Relaxed crystal structures

ZnGaAlTe4 (I-4), relaxed in r2SCAN:
{"group": "I-4", "cell": {"a": 6.034, "c": 11.883}, "sites": [["Zn", "2a", 0, 0, 0], ["Ga", "2b", 0, 0, 0.5], ["Al", "2c", 0, 0.5, 0.25], ["Te", "8g", 0.2361, 0.2605, 0.6326]]}
